Relaxed structures from a DFT study of the reaction O-GaMe2* + H2O → O-GaMe(OH)* + CH4 (co-reactant's ligand exchange; following O-H* + GaMe3 → O-GaMe2* + CH4; the grafted Ga is bonded to one O and one OH of the surface) on hydroxylated bixbyite In2O3(111), with 3.4 bridging OH per nm²

They can include metastable forms and reference structures, such as a clean host or a free molecule. Learned potentials proposed many of the starting structures, and made any amorphous part.

A slab (C2GaH17In48O78), relaxed in r2SCAN+rVV10 with the first 49 atoms held:
146
Lattice="14.3236 0 0 -7.1618 12.4046 0 0 0 27.5" pbc="T T F"
H 4.276 0.312 6.001
H 11.913 3.546 6
H 5.291 8.563 6
H 0.086 6.326 6.257
H -1.729 9.163 6.256
H 1.632 9.319 6.257
O 4.125 0.157 6.938
O 12.12 3.493 6.937
O 5.232 8.755 6.94
O -0.043 6.332 7.211
O 1.694 9.202 7.21
O -1.659 9.272 7.21
O 3.449 5.996 7.622
O -3.696 6.416 7.621
O 0.241 12.394 7.621
O 8.838 3.029 7.812
O 5.363 3.233 7.812
O 7.277 6.14 7.812
O 10.528 0.13 7.859
O 2.008 3.218 7.858
O 8.942 9.052 7.859
In -1.904 5.331 8.169
In 3.492 8.091 8.17
In -1.595 11.385 8.169
In 3.666 1.933 8.328
In 7.031 1.986 8.265
In 10.812 2.209 8.328
In 9.084 5.096 8.264
In 5.364 5.319 8.264
In 7 8.26 8.328
In -0.003 8.269 8.389
In 1.7 5.216 8.525
In -3.497 8.32 8.525
In 1.79 11.269 8.525
In 0.347 2.245 8.673
In -5.394 10.978 8.673
In 5.04 11.583 8.672
O 1.87 0.644 8.817
O 12.826 1.298 8.816
O 6.782 10.46 8.818
O -0.257 4.351 9.133
O 3.517 10.007 9.134
O -3.268 10.448 9.133
O 5.279 0.783 9.196
O 11.002 4.181 9.196
O 5.198 7.437 9.195
O -1.653 7.294 9.305
O 1.667 7.327 9.305
O -0.021 10.185 9.306
O 7.325 2.227 10.339
O 5.449 4.94 10.328
O 8.723 5.186 10.339
O 10.542 1.832 10.549
O 3.473 2.351 10.524
O 7.452 8.206 10.522
O 1.941 4.889 10.684
O -3.901 8.276 10.693
O 1.956 11.652 10.708
O 0.3 2.031 10.838
O -5.551 11.14 10.834
O 5.262 11.647 10.843
In 12.55 1.353 11.146
In 2.048 0.869 11.171
In 5.387 1.31 11.187
In 10.497 4.033 11.21
In 5.566 7.081 11.214
In 6.894 10.18 11.173
In 0.002 4.149 11.305
In -3.579 10.335 11.312
In 3.58 10.33 11.316
In 7.158 4.118 11.366
In 0.267 10.481 11.439
In 8.769 1.182 11.532
In 3.812 4.23 11.462
In 1.781 6.931 11.453
In 8.904 6.978 11.463
In -2.061 7.388 11.459
O -0.291 6.26 11.77
O 1.861 9.034 11.775
O -1.592 9.539 11.787
O -1.926 3.401 11.924
O 5.197 9.046 11.967
O -3.267 12.391 11.953
O 6.853 0.053 12.085
O 10.838 5.916 12.131
O 3.758 6.432 12.123
O 5.595 3.04 12.386
O 8.884 3.257 12.392
O 6.996 6.017 12.372
O 1.624 0.973 13.308
O 12.682 0.973 13.266
O 7.253 10.462 13.274
O 0.274 3.967 13.473
O 3.31 4.085 13.462
O 9.031 7.467 13.464
O -3.877 10.183 13.472
O 3.557 10.675 13.468
O 9.055 0.739 13.646
O 1.485 7.002 13.799
O -1.861 7.621 13.791
In 2.103 9.1 13.944
O 0.364 10.264 13.904
In -0.34 6.041 13.956
In -1.787 9.677 13.968
In -1.67 3.077 14.089
In -3.74 12.339 14.111
In 7.118 0.077 14.203
In 5.381 9.47 14.158
In 7.149 12.37 14.237
In 3.493 6.076 14.327
In 10.653 6.337 14.33
In 10.967 0.189 14.398
In 7.274 6.293 14.448
In 1.873 2.936 14.469
In 8.944 2.954 14.476
In 5.185 3.196 14.453
In 8.753 9.286 14.454
O -1.995 5.07 14.779
O 3.787 8.158 14.751
O -1.857 11.612 14.785
O 7.004 2.132 14.895
O 8.943 5.041 14.889
O 5.454 5.251 14.888
O 3.655 1.842 15.031
O 10.892 2.308 14.953
O 6.923 8.291 15.035
O 5.559 11.386 15.306
O 0.018 1.96 15.378
O -5.454 11.399 15.399
O 2.166 4.801 15.681
O -4.081 8.13 15.681
H -0.147 1.925 16.329
H -5.408 11.513 16.354
O 3.164 12.014 16.403
H 2.287 4.801 16.635
H -4.191 8.004 16.628
H 10.012 0.393 16.867
H 4.201 8.964 17.078
Ga 4.913 11.415 17.114
H 12.501 1.507 17.532
C 4.74 9.593 17.79
H 5.722 9.143 17.949
C 12.846 0.589 18.017
H 13.94 0.559 17.995
H 4.201 9.584 18.74
H 12.556 0.644 19.068

A slab (C2GaH19In48O79), relaxed in r2SCAN+rVV10 with the first 49 atoms held:
149
Lattice="14.3236 0 0 -7.1618 12.4046 0 0 0 27.5" pbc="T T F"
H 4.276 0.312 6.001
H 11.913 3.546 6
H 5.291 8.563 6
H 0.086 6.326 6.257
H -1.729 9.163 6.256
H 1.632 9.319 6.257
O 4.125 0.157 6.938
O 12.12 3.493 6.937
O 5.232 8.755 6.94
O -0.043 6.332 7.211
O 1.694 9.202 7.21
O -1.659 9.272 7.21
O 3.449 5.996 7.622
O -3.696 6.416 7.621
O 0.241 12.394 7.621
O 8.838 3.029 7.812
O 5.363 3.233 7.812
O 7.277 6.14 7.812
O 10.528 0.13 7.859
O 2.008 3.218 7.858
O 8.942 9.052 7.859
In -1.904 5.331 8.169
In 3.492 8.091 8.17
In -1.595 11.385 8.169
In 3.666 1.933 8.328
In 7.031 1.986 8.265
In 10.812 2.209 8.328
In 9.084 5.096 8.264
In 5.364 5.319 8.264
In 7 8.26 8.328
In -0.003 8.269 8.389
In 1.7 5.216 8.525
In -3.497 8.32 8.525
In 1.79 11.269 8.525
In 0.347 2.245 8.673
In -5.394 10.978 8.673
In 5.04 11.583 8.672
O 1.87 0.644 8.817
O 12.826 1.298 8.816
O 6.782 10.46 8.818
O -0.257 4.351 9.133
O 3.517 10.007 9.134
O -3.268 10.448 9.133
O 5.279 0.783 9.196
O 11.002 4.181 9.196
O 5.198 7.437 9.195
O -1.653 7.294 9.305
O 1.667 7.327 9.305
O -0.021 10.185 9.306
O 7.329 2.238 10.333
O 5.455 4.939 10.327
O 8.727 5.186 10.341
O 10.544 1.832 10.549
O 3.471 2.354 10.523
O 7.453 8.205 10.522
O 1.941 4.892 10.685
O -3.906 8.272 10.689
O 1.959 11.647 10.712
O 0.301 2.033 10.838
O -5.554 11.141 10.835
O 5.257 11.646 10.846
In 12.552 1.353 11.14
In 2.049 0.87 11.169
In 5.382 1.319 11.181
In 10.499 4.033 11.209
In 5.571 7.077 11.21
In 6.892 10.18 11.167
In 0.004 4.153 11.306
In -3.582 10.333 11.308
In 3.573 10.319 11.326
In 7.162 4.119 11.368
In 8.767 1.181 11.524
In 3.814 4.234 11.459
In 1.787 6.939 11.46
In 8.906 6.977 11.464
In -2.06 7.388 11.456
In 0.269 10.475 11.454
O -0.286 6.263 11.775
O 1.875 9.028 11.797
O -1.606 9.533 11.768
O -1.924 3.399 11.926
O 5.202 9.044 11.958
O -3.268 12.392 11.951
O 6.853 0.077 12.062
O 10.843 5.915 12.132
O 3.766 6.424 12.117
O 5.599 3.042 12.387
O 8.889 3.251 12.395
O 7 6.017 12.375
O 1.627 0.976 13.307
O 12.689 0.971 13.261
O 7.247 10.459 13.277
O 0.278 3.969 13.475
O 3.317 4.082 13.46
O 9.034 7.462 13.467
O -3.882 10.183 13.47
O 3.569 10.659 13.49
O 9.06 0.729 13.648
O 1.497 7.004 13.816
O -1.857 7.622 13.792
O 0.331 10.299 13.79
In -0.332 6.047 13.96
In 2.08 9.106 14.008
In -1.786 9.683 13.951
In -1.665 3.077 14.088
In 5.394 9.452 14.138
In -3.74 12.339 14.108
In 7.099 0.08 14.173
In 7.157 12.371 14.229
In 3.513 6.067 14.318
In 10.661 6.335 14.328
In 10.976 0.183 14.376
In 1.879 2.939 14.469
In 8.951 2.944 14.476
In 5.191 3.189 14.453
In 7.284 6.287 14.451
In 8.761 9.281 14.458
O 3.844 8.119 14.749
O -1.989 5.066 14.779
O -1.865 11.613 14.791
O 7.01 2.123 14.895
O 8.954 5.031 14.891
O 5.473 5.235 14.897
O 3.657 1.841 15.033
O 10.902 2.283 14.967
O 6.938 8.29 15.046
O 5.56 11.405 15.316
O 0.021 1.959 15.376
O -5.457 11.4 15.4
O 2.18 4.793 15.688
O -4.078 8.122 15.684
H -0.146 1.937 16.326
O 1.992 9.537 16.253
H 2.772 8.989 16.448
H 2.303 10.468 16.404
H -5.4 11.519 16.354
O 3.15 11.948 16.427
H 2.312 4.776 16.639
H -4.18 7.997 16.631
H 9.945 0.298 16.901
H 4.889 8.882 17.119
Ga 4.981 11.461 17.12
H 12.423 1.58 17.458
C 4.884 9.661 17.887
C 12.773 0.698 18.004
H 13.866 0.722 18.07
H 3.992 9.545 18.508
H 5.75 9.482 18.527
H 12.399 0.774 19.027

A slab (C2GaH19In48O79), relaxed in r2SCAN+rVV10 with the first 49 atoms held:
149
Lattice="14.3236 0 0 -7.1618 12.4046 0 0 0 27.5" pbc="T T F"
H 4.276 0.312 6.001
H 11.913 3.546 6
H 5.291 8.563 6
H 0.086 6.326 6.257
H -1.729 9.163 6.256
H 1.632 9.319 6.257
O 4.125 0.157 6.938
O 12.12 3.493 6.937
O 5.232 8.755 6.94
O -0.043 6.332 7.211
O 1.694 9.202 7.21
O -1.659 9.272 7.21
O 3.449 5.996 7.622
O -3.696 6.416 7.621
O 0.241 12.394 7.621
O 8.838 3.029 7.812
O 5.363 3.233 7.812
O 7.277 6.14 7.812
O 10.528 0.13 7.859
O 2.008 3.218 7.858
O 8.942 9.052 7.859
In -1.904 5.331 8.169
In 3.492 8.091 8.17
In -1.595 11.385 8.169
In 3.666 1.933 8.328
In 7.031 1.986 8.265
In 10.812 2.209 8.328
In 9.084 5.096 8.264
In 5.364 5.319 8.264
In 7 8.26 8.328
In -0.003 8.269 8.389
In 1.7 5.216 8.525
In -3.497 8.32 8.525
In 1.79 11.269 8.525
In 0.347 2.245 8.673
In -5.394 10.978 8.673
In 5.04 11.583 8.672
O 1.87 0.644 8.817
O 12.826 1.298 8.816
O 6.782 10.46 8.818
O -0.257 4.351 9.133
O 3.517 10.007 9.134
O -3.268 10.448 9.133
O 5.279 0.783 9.196
O 11.002 4.181 9.196
O 5.198 7.437 9.195
O -1.653 7.294 9.305
O 1.667 7.327 9.305
O -0.021 10.185 9.306
O 7.33 2.215 10.343
O 5.453 4.944 10.325
O 8.721 5.185 10.337
O 3.476 2.346 10.52
O 7.448 8.207 10.525
O 10.54 1.83 10.554
O 1.945 4.885 10.681
O -3.907 8.27 10.688
O 1.953 11.652 10.714
O 0.301 2.031 10.837
O -5.556 11.141 10.833
O 5.259 11.649 10.847
In 12.552 1.359 11.137
In 2.055 0.87 11.166
In 5.404 1.294 11.197
In 10.496 4.032 11.208
In 5.566 7.079 11.213
In 6.891 10.18 11.171
In 0.006 4.148 11.303
In -3.585 10.331 11.306
In 3.577 10.331 11.313
In 7.159 4.113 11.363
In 1.785 6.925 11.445
In 3.818 4.223 11.456
In 8.901 6.974 11.462
In -2.064 7.386 11.453
In 0.262 10.491 11.457
In 8.766 1.178 11.556
O -0.29 6.259 11.765
O 1.87 9.029 11.761
O -1.598 9.537 11.771
O -1.924 3.404 11.925
O -3.262 12.384 11.946
O 5.192 9.048 11.968
O 6.867 0.059 12.145
O 10.836 5.915 12.13
O 3.761 6.432 12.121
O 5.585 3.046 12.368
O 8.888 3.263 12.393
O 6.996 6.014 12.372
O 1.637 0.972 13.303
O 12.704 0.983 13.26
O 7.243 10.463 13.276
O 0.28 3.968 13.474
O 3.313 4.087 13.457
O 9.024 7.467 13.463
O -3.889 10.177 13.459
O 3.556 10.675 13.486
O 9.088 0.751 13.66
O 1.491 6.984 13.792
O -1.868 7.618 13.78
In -0.342 6.045 13.947
In 2.097 9.076 13.92
In -1.795 9.676 13.947
O 0.355 10.217 13.879
In -1.657 3.091 14.088
In -3.724 12.336 14.105
In 5.379 9.465 14.155
In 7.168 12.372 14.23
In 7.151 0.073 14.312
In 3.497 6.072 14.323
In 10.653 6.34 14.326
In 10.999 0.204 14.357
In 5.194 3.204 14.44
In 7.276 6.294 14.447
In 1.886 2.935 14.466
In 8.952 2.965 14.475
In 8.753 9.286 14.45
O -1.989 5.078 14.784
O 3.78 8.16 14.754
O -1.869 11.588 14.791
O 7.01 2.18 14.858
O 8.952 5.052 14.897
O 5.454 5.262 14.888
O 3.666 1.843 15.024
O 10.913 2.324 14.97
O 6.921 8.295 15.043
O 5.558 11.402 15.306
O 0.034 1.957 15.377
O -5.452 11.397 15.397
O 2.176 4.797 15.688
O -4.081 8.134 15.683
H -0.101 1.92 16.331
H -5.398 11.512 16.352
O 0.747 12.008 16.39
H 1.74 12.046 16.532
O 3.31 12.369 16.533
H 2.338 4.772 16.636
H -4.217 7.99 16.624
H 10.519 0.909 16.745
H 0.419 11.164 16.714
H 3.818 9.2 17.056
Ga 4.997 11.469 17.127
H 12.823 1.467 17.77
H 5.385 9.05 17.826
C 4.503 9.689 17.754
H -0.093 0.391 17.92
C 13.152 0.473 18.088
H 4.033 9.736 18.738
H 12.994 0.412 19.167

A slab (C2GaH19In48O79), relaxed in r2SCAN+rVV10 with the first 49 atoms held:
149
Lattice="14.3236 0 0 -7.1618 12.4046 0 0 0 27.5" pbc="T T F"
H 4.276 0.312 6.001
H 11.913 3.546 6
H 5.291 8.563 6
H 0.086 6.326 6.257
H -1.729 9.163 6.256
H 1.632 9.319 6.257
O 4.125 0.157 6.938
O 12.12 3.493 6.937
O 5.232 8.755 6.94
O -0.043 6.332 7.211
O 1.694 9.202 7.21
O -1.659 9.272 7.21
O 3.449 5.996 7.622
O -3.696 6.416 7.621
O 0.241 12.394 7.621
O 8.838 3.029 7.812
O 5.363 3.233 7.812
O 7.277 6.14 7.812
O 10.528 0.13 7.859
O 2.008 3.218 7.858
O 8.942 9.052 7.859
In -1.904 5.331 8.169
In 3.492 8.091 8.17
In -1.595 11.385 8.169
In 3.666 1.933 8.328
In 7.031 1.986 8.265
In 10.812 2.209 8.328
In 9.084 5.096 8.264
In 5.364 5.319 8.264
In 7 8.26 8.328
In -0.003 8.269 8.389
In 1.7 5.216 8.525
In -3.497 8.32 8.525
In 1.79 11.269 8.525
In 0.347 2.245 8.673
In -5.394 10.978 8.673
In 5.04 11.583 8.672
O 1.87 0.644 8.817
O 12.826 1.298 8.816
O 6.782 10.46 8.818
O -0.257 4.351 9.133
O 3.517 10.007 9.134
O -3.268 10.448 9.133
O 5.279 0.783 9.196
O 11.002 4.181 9.196
O 5.198 7.437 9.195
O -1.653 7.294 9.305
O 1.667 7.327 9.305
O -0.021 10.185 9.306
O 7.329 2.238 10.333
O 5.455 4.939 10.326
O 8.727 5.186 10.341
O 10.544 1.832 10.549
O 3.472 2.354 10.523
O 7.453 8.205 10.522
O 1.941 4.892 10.685
O -3.906 8.272 10.689
O 1.959 11.647 10.712
O 0.301 2.032 10.838
O -5.554 11.141 10.835
O 5.258 11.646 10.846
In 12.552 1.353 11.14
In 2.05 0.87 11.169
In 5.382 1.319 11.181
In 10.499 4.033 11.209
In 5.57 7.077 11.21
In 6.892 10.18 11.167
In 0.004 4.153 11.306
In -3.582 10.333 11.308
In 3.573 10.32 11.325
In 7.162 4.119 11.367
In 8.767 1.181 11.524
In 3.814 4.234 11.458
In 1.787 6.939 11.46
In 8.906 6.977 11.463
In -2.06 7.388 11.456
In 0.269 10.475 11.454
O -0.286 6.263 11.775
O 1.875 9.028 11.797
O -1.606 9.533 11.768
O -1.924 3.398 11.927
O 5.202 9.044 11.958
O -3.267 12.392 11.951
O 6.853 0.077 12.062
O 10.843 5.915 12.132
O 3.766 6.424 12.116
O 5.599 3.042 12.386
O 8.89 3.251 12.395
O 6.999 6.017 12.375
O 1.627 0.976 13.306
O 12.69 0.971 13.262
O 7.248 10.459 13.277
O 0.278 3.968 13.475
O 3.318 4.082 13.46
O 9.034 7.461 13.466
O -3.881 10.183 13.469
O 3.569 10.66 13.49
O 9.06 0.729 13.648
O 1.496 7.005 13.816
O -1.857 7.622 13.792
O 0.331 10.3 13.789
In -0.332 6.047 13.96
In 2.08 9.106 14.009
In -1.786 9.683 13.951
In -1.665 3.076 14.089
In 5.394 9.451 14.137
In -3.74 12.339 14.108
In 7.099 0.081 14.173
In 7.158 12.37 14.229
In 3.512 6.067 14.318
In 10.661 6.335 14.328
In 10.977 0.183 14.376
In 1.879 2.939 14.468
In 8.951 2.943 14.476
In 5.191 3.189 14.453
In 7.284 6.288 14.451
In 8.762 9.281 14.457
O 3.843 8.12 14.747
O -1.989 5.066 14.779
O -1.865 11.613 14.791
O 7.01 2.123 14.895
O 8.954 5.031 14.889
O 5.473 5.236 14.896
O 3.657 1.841 15.033
O 10.902 2.283 14.968
O 6.938 8.29 15.048
O 5.561 11.401 15.315
O 0.022 1.959 15.377
O -5.455 11.401 15.399
O 2.182 4.793 15.688
O -4.078 8.123 15.683
H -0.142 1.935 16.327
O 1.978 9.55 16.252
H 2.292 10.479 16.403
H -5.398 11.52 16.353
O 3.155 11.954 16.43
H 2.749 8.999 16.47
H 2.32 4.775 16.639
H -4.182 7.997 16.631
H 9.96 0.311 16.902
H 4.827 8.869 17.099
Ga 4.981 11.447 17.118
H 12.448 1.559 17.496
C 4.864 9.642 17.872
C 12.801 0.665 18.019
H 13.895 0.678 18.06
H 5.747 9.436 18.482
H 3.99 9.542 18.521
H 12.449 0.725 19.051

A slab (C2GaH17In48O78), relaxed in r2SCAN+rVV10 with the first 49 atoms held:
146
Lattice="14.3236 0 0 -7.1618 12.4046 0 0 0 27.5" pbc="T T F"
H 4.276 0.312 6.001
H 11.913 3.546 6
H 5.291 8.563 6
H 0.086 6.326 6.257
H -1.729 9.163 6.256
H 1.632 9.319 6.257
O 4.125 0.157 6.938
O 12.12 3.493 6.937
O 5.232 8.755 6.94
O -0.043 6.332 7.211
O 1.694 9.202 7.21
O -1.659 9.272 7.21
O 3.449 5.996 7.622
O -3.696 6.416 7.621
O 0.241 12.394 7.621
O 8.838 3.029 7.812
O 5.363 3.233 7.812
O 7.277 6.14 7.812
O 10.528 0.13 7.859
O 2.008 3.218 7.858
O 8.942 9.052 7.859
In -1.904 5.331 8.169
In 3.492 8.091 8.17
In -1.595 11.385 8.169
In 3.666 1.933 8.328
In 7.031 1.986 8.265
In 10.812 2.209 8.328
In 9.084 5.096 8.264
In 5.364 5.319 8.264
In 7 8.26 8.328
In -0.003 8.269 8.389
In 1.7 5.216 8.525
In -3.497 8.32 8.525
In 1.79 11.269 8.525
In 0.347 2.245 8.673
In -5.394 10.978 8.673
In 5.04 11.583 8.672
O 1.87 0.644 8.817
O 12.826 1.298 8.816
O 6.782 10.46 8.818
O -0.257 4.351 9.133
O 3.517 10.007 9.134
O -3.268 10.448 9.133
O 5.279 0.783 9.196
O 11.002 4.181 9.196
O 5.198 7.437 9.195
O -1.653 7.294 9.305
O 1.667 7.327 9.305
O -0.021 10.185 9.306
O 7.325 2.227 10.339
O 5.449 4.941 10.328
O 8.723 5.186 10.339
O 10.542 1.832 10.549
O 3.473 2.351 10.524
O 7.451 8.206 10.522
O 1.941 4.889 10.684
O -3.901 8.276 10.693
O 1.956 11.652 10.708
O 0.3 2.031 10.838
O -5.551 11.139 10.834
O 5.262 11.647 10.843
In 12.55 1.353 11.147
In 2.048 0.869 11.171
In 5.387 1.31 11.187
In 10.497 4.034 11.21
In 5.566 7.081 11.214
In 6.894 10.179 11.173
In 0.002 4.149 11.305
In -3.579 10.335 11.313
In 3.58 10.33 11.316
In 7.158 4.119 11.366
In 0.267 10.481 11.439
In 8.769 1.183 11.532
In 3.812 4.23 11.463
In 1.781 6.931 11.452
In 8.904 6.978 11.463
In -2.061 7.388 11.459
O -0.291 6.26 11.77
O 1.861 9.034 11.775
O -1.591 9.539 11.787
O -1.926 3.401 11.923
O 5.197 9.046 11.967
O -3.266 12.391 11.952
O 6.853 0.054 12.085
O 10.838 5.916 12.131
O 3.758 6.432 12.123
O 5.595 3.04 12.386
O 8.884 3.257 12.392
O 6.996 6.017 12.372
O 1.624 0.972 13.308
O 12.683 0.973 13.267
O 7.253 10.462 13.274
O 0.274 3.967 13.473
O 3.309 4.085 13.462
O 9.031 7.468 13.464
O -3.876 10.183 13.473
O 3.557 10.675 13.469
O 9.055 0.739 13.646
O 1.485 7.001 13.798
O -1.861 7.621 13.79
In 2.103 9.099 13.944
O 0.365 10.265 13.904
In -0.34 6.042 13.956
In -1.786 9.678 13.967
In -1.67 3.078 14.088
In -3.74 12.339 14.11
In 7.118 0.078 14.204
In 5.381 9.47 14.159
In 7.15 12.369 14.237
In 3.493 6.076 14.327
In 10.653 6.337 14.33
In 10.967 0.19 14.398
In 7.274 6.293 14.448
In 1.873 2.935 14.47
In 8.943 2.955 14.476
In 5.184 3.196 14.453
In 8.754 9.286 14.454
O -1.994 5.071 14.779
O 3.786 8.159 14.751
O -1.857 11.613 14.785
O 7.004 2.133 14.894
O 8.942 5.042 14.89
O 5.455 5.251 14.889
O 3.655 1.841 15.031
O 10.892 2.309 14.952
O 6.923 8.291 15.036
O 5.56 11.386 15.306
O 0.02 1.96 15.378
O -5.454 11.398 15.399
O 2.166 4.803 15.681
O -4.081 8.129 15.682
H -0.143 1.925 16.329
H -5.408 11.512 16.355
O 3.167 12.026 16.405
H 2.285 4.804 16.635
H -4.189 8.003 16.629
H 10.026 0.413 16.862
H 4.137 8.99 17.098
Ga 4.914 11.42 17.115
H 12.515 1.509 17.521
C 4.729 9.597 17.786
H 5.705 9.118 17.888
C 12.849 0.592 18.018
H 13.943 0.556 18.011
H 4.241 9.594 18.763
H 12.545 0.658 19.065

A slab (CGaH15In48O79), relaxed in r2SCAN+rVV10 with the first 49 atoms held:
144
Lattice="14.3236 0 0 -7.1618 12.4046 0 0 0 27.5" pbc="T T F"
H 4.276 0.312 6.001
H 11.913 3.546 6
H 5.291 8.563 6
H 0.086 6.326 6.257
H -1.729 9.163 6.256
H 1.632 9.319 6.257
O 4.125 0.157 6.938
O 12.12 3.493 6.937
O 5.232 8.755 6.94
O -0.043 6.332 7.211
O 1.694 9.202 7.21
O -1.659 9.272 7.21
O 3.449 5.996 7.622
O -3.696 6.416 7.621
O 0.241 12.394 7.621
O 8.838 3.029 7.812
O 5.363 3.233 7.812
O 7.277 6.14 7.812
O 10.528 0.13 7.859
O 2.008 3.218 7.858
O 8.942 9.052 7.859
In -1.904 5.331 8.169
In 3.492 8.091 8.17
In -1.595 11.385 8.169
In 3.666 1.933 8.328
In 7.031 1.986 8.265
In 10.812 2.209 8.328
In 9.084 5.096 8.264
In 5.364 5.319 8.264
In 7 8.26 8.328
In -0.003 8.269 8.389
In 1.7 5.216 8.525
In -3.497 8.32 8.525
In 1.79 11.269 8.525
In 0.347 2.245 8.673
In -5.394 10.978 8.673
In 5.04 11.583 8.672
O 1.87 0.644 8.817
O 12.826 1.298 8.816
O 6.782 10.46 8.818
O -0.257 4.351 9.133
O 3.517 10.007 9.134
O -3.268 10.448 9.133
O 5.279 0.783 9.196
O 11.002 4.181 9.196
O 5.198 7.437 9.195
O -1.653 7.294 9.305
O 1.667 7.327 9.305
O -0.021 10.185 9.306
O 7.322 2.231 10.339
O 5.446 4.941 10.331
O 8.723 5.185 10.34
O 10.538 1.834 10.545
O 3.475 2.354 10.524
O 7.451 8.206 10.523
O 1.943 4.89 10.684
O -3.9 8.276 10.693
O 1.957 11.652 10.71
O 0.299 2.031 10.835
O -5.552 11.139 10.834
O 5.26 11.644 10.839
In 12.547 1.355 11.135
In 2.052 0.871 11.167
In 5.385 1.314 11.186
In 10.5 4.036 11.212
In 5.565 7.078 11.214
In 6.893 10.18 11.173
In 0.004 4.148 11.306
In -3.579 10.335 11.313
In 3.58 10.325 11.312
In 7.158 4.12 11.37
In 0.267 10.48 11.439
In 8.766 1.185 11.528
In 3.81 4.23 11.474
In 1.781 6.93 11.455
In 8.904 6.979 11.465
In -2.06 7.389 11.459
O -0.29 6.261 11.769
O 1.861 9.034 11.778
O -1.59 9.538 11.789
O -1.924 3.399 11.928
O -3.262 12.389 11.95
O 5.196 9.043 11.968
O 6.854 0.056 12.081
O 10.836 5.92 12.131
O 3.758 6.433 12.131
O 5.595 3.04 12.392
O 8.888 3.255 12.397
O 6.997 6.018 12.375
O 12.656 0.961 13.243
O 1.635 0.98 13.294
O 7.243 10.468 13.276
O 0.284 3.973 13.469
O 3.307 4.084 13.475
O 9.027 7.469 13.468
O -3.878 10.181 13.47
O 3.559 10.67 13.465
O 9.049 0.743 13.649
O 1.485 7.005 13.802
O -1.859 7.619 13.793
In 2.101 9.098 13.95
O 0.365 10.269 13.907
In -0.339 6.036 13.956
In -1.788 9.676 13.968
In -1.65 3.062 14.094
In -3.745 12.341 14.108
In 7.104 0.084 14.197
In 5.38 9.469 14.158
In 7.15 12.391 14.214
In 3.491 6.079 14.337
In 10.655 6.337 14.33
In 10.956 0.185 14.367
In 1.863 2.935 14.496
In 8.949 2.954 14.483
In 5.179 3.199 14.459
In 7.276 6.295 14.45
In 8.752 9.291 14.457
O -1.998 5.06 14.768
O 3.786 8.166 14.77
O -1.862 11.612 14.784
O 7.004 2.133 14.899
O 8.945 5.04 14.89
O 5.456 5.255 14.891
O 3.654 1.84 15.036
O 10.9 2.293 14.987
O 6.921 8.295 15.04
O -0.007 1.948 15.341
O 5.561 11.399 15.303
O -5.457 11.405 15.389
O 2.164 4.807 15.686
O -4.079 8.132 15.679
H -0.386 1.761 16.239
H -5.412 11.538 16.342
O 3.196 11.963 16.402
H 2.235 4.821 16.644
H -4.177 8.012 16.628
H 9.841 0.212 16.884
H 11.997 1.706 16.911
Ga 5.013 11.77 17.068
O 12.676 1.134 17.3
H 5.433 9.445 17.948
C 5.367 10.427 18.417
H 6.306 10.636 18.93
H 4.571 10.408 19.161
